Relaxed structures: TaGe2 on BeTe(110)

The contact is strained to fit the semiconductor's face, in one or more orientations, and the learned potential PET-MAD chose the terminations. DFT then relaxed each cell, with the semiconductor's middle held.

A periodic cell with two interfaces (Be37Ge38Ta22Te44), relaxed in r2SCAN:
141
Lattice="4.0024 5.6602 0 -8.0047 5.6602 0 3.803 0.784 43.704" pbc="T T T"
Be -2.001 2.83 0
Be 2.001 2.83 0
Te -4.002 4.245 0
Te 0 4.245 0
Be -2.001 8.49 0
Te -4.002 9.905 0
Be -4.002 5.66 2.001
Be 0 5.66 2.001
Be 4.002 5.66 2.001
Te -6.003 7.075 2.001
Te -2.001 7.075 2.001
Te 2.001 7.075 2.001
Be -2.001 2.83 4.002
Be 2.001 2.83 4.002
Te -4.002 4.245 4.002
Te 0 4.245 4.002
Be -2.001 8.49 4.002
Te -4.002 9.905 4.002
Be -4.002 5.66 6.003
Be 0 5.66 6.003
Be 4.002 5.66 6.003
Te -6.003 7.075 6.003
Te -2.001 7.075 6.003
Te 2.001 7.075 6.003
Be -2.024 2.824 8.004
Be 1.997 2.828 7.983
Te -3.996 4.25 8.009
Te -0.013 4.232 8
Be -1.991 8.486 8.026
Te -4.007 9.894 7.972
Be 3.974 5.705 9.903
Te -5.99 7.005 9.948
Be -3.951 5.616 10.043
Be -0.043 5.666 9.972
Te 1.955 7.061 10.019
Te -1.991 7.095 10.068
Be 2.018 3.007 11.619
Te -3.983 9.916 11.829
Te -0.082 4.165 11.929
Be -2.166 2.846 11.996
Be -1.918 8.636 12.007
Te -3.981 4.395 12.128
Be 0.681 4.949 14.072
Te 1.784 7.012 14.137
Te 2.386 3.24 14.382
Te -1.951 7.817 14.572
Te -2.674 11.306 14.806
Ge -0.474 3.951 15.753
Ta -0.061 6.522 16.345
Ta -3.85 9.336 16.444
Ta -0.905 9.728 16.421
Ta 3.407 7.019 16.457
Ge -2.596 5.384 16.831
Ge 1.812 2.388 17.105
Ge 2.043 5.032 17.58
Ge 1.267 8.464 17.63
Ge -2.033 7.799 17.797
Ge -2.647 11.229 17.85
Ta -0.291 3.87 18.489
Ta -4.326 6.728 18.6
Ge 0.005 6.483 19.125
Ge 3.96 3.718 19.232
Ge 3.289 6.934 19.168
Ge -0.652 9.71 19.186
Ge -2.321 5.26 19.785
Ge 1.642 2.482 19.881
Ta 1.97 5.084 20.626
Ta -2.017 7.847 20.64
Ta 1.335 8.322 20.606
Ta 5.335 5.549 20.683
Ge -0.352 3.873 21.389
Ge -4.336 6.692 21.378
Ge -0.699 9.777 22.049
Ge 4.028 3.612 22.078
Ge -0.002 6.451 22.06
Ge 3.311 6.94 22.079
Ta 1.665 2.451 22.76
Ta -2.352 5.283 22.77
Ge 1.974 5.059 23.47
Ge 5.341 5.498 23.489
Ge -2.022 7.894 23.469
Ge 1.346 8.331 23.453
Ge -0.332 3.861 24.161
Ge -4.354 6.704 24.159
Ta 3.979 3.634 24.94
Ta 0.002 6.448 24.895
Ta 3.319 6.924 24.902
Ta -0.667 9.777 24.899
Ge 1.635 2.459 25.707
Ge -2.322 5.279 25.678
Ge 1.332 8.346 26.333
Ge 2.036 5.05 26.407
Ge 5.278 5.522 26.391
Ge -1.99 7.908 26.356
Ta -4.342 6.694 26.959
Ta -0.328 3.851 27.14
Ge -0.07 6.471 27.723
Ge -0.603 9.778 27.699
Ge 3.363 6.928 27.897
Ge 3.972 3.615 27.96
Ge 1.691 2.434 28.518
Ge -2.383 5.352 28.457
Ta 1.901 5.121 29.149
Ta 5.463 5.486 29.133
Ta -1.91 7.932 29.116
Ta 1.253 8.379 29.064
Ge -4.289 6.896 29.918
Te -0.362 3.543 30.271
Te 0.04 6.64 30.889
Te -0.601 9.844 30.885
Te 3.68 5.288 31.319
Te 1.789 2.253 33.545
Be 3.779 6.563 33.725
Te -2.248 7.929 33.669
Te 1.828 8.004 33.696
Be -0.19 6.822 34.13
Be -4.25 6.782 34.181
Be 1.817 3.57 35.634
Te -0.174 5.022 35.702
Te 3.784 5.039 35.659
Be -2.245 9.278 35.698
Be 1.829 9.293 35.723
Te -0.213 10.656 35.731
Te 1.802 2.199 37.701
Be -4.202 6.444 37.701
Be -0.199 6.444 37.701
Be 3.803 6.444 37.701
Te -2.2 7.859 37.701
Te 1.802 7.859 37.701
Be 1.802 3.614 39.702
Te -0.199 5.029 39.702
Te 3.803 5.029 39.702
Be -2.2 9.274 39.702
Be 1.802 9.274 39.702
Te -0.199 10.689 39.702
Te 1.802 2.199 41.703
Be -4.202 6.444 41.703
Be -0.199 6.444 41.703
Be 3.803 6.444 41.703
Te -2.2 7.859 41.703
Te 1.802 7.859 41.703
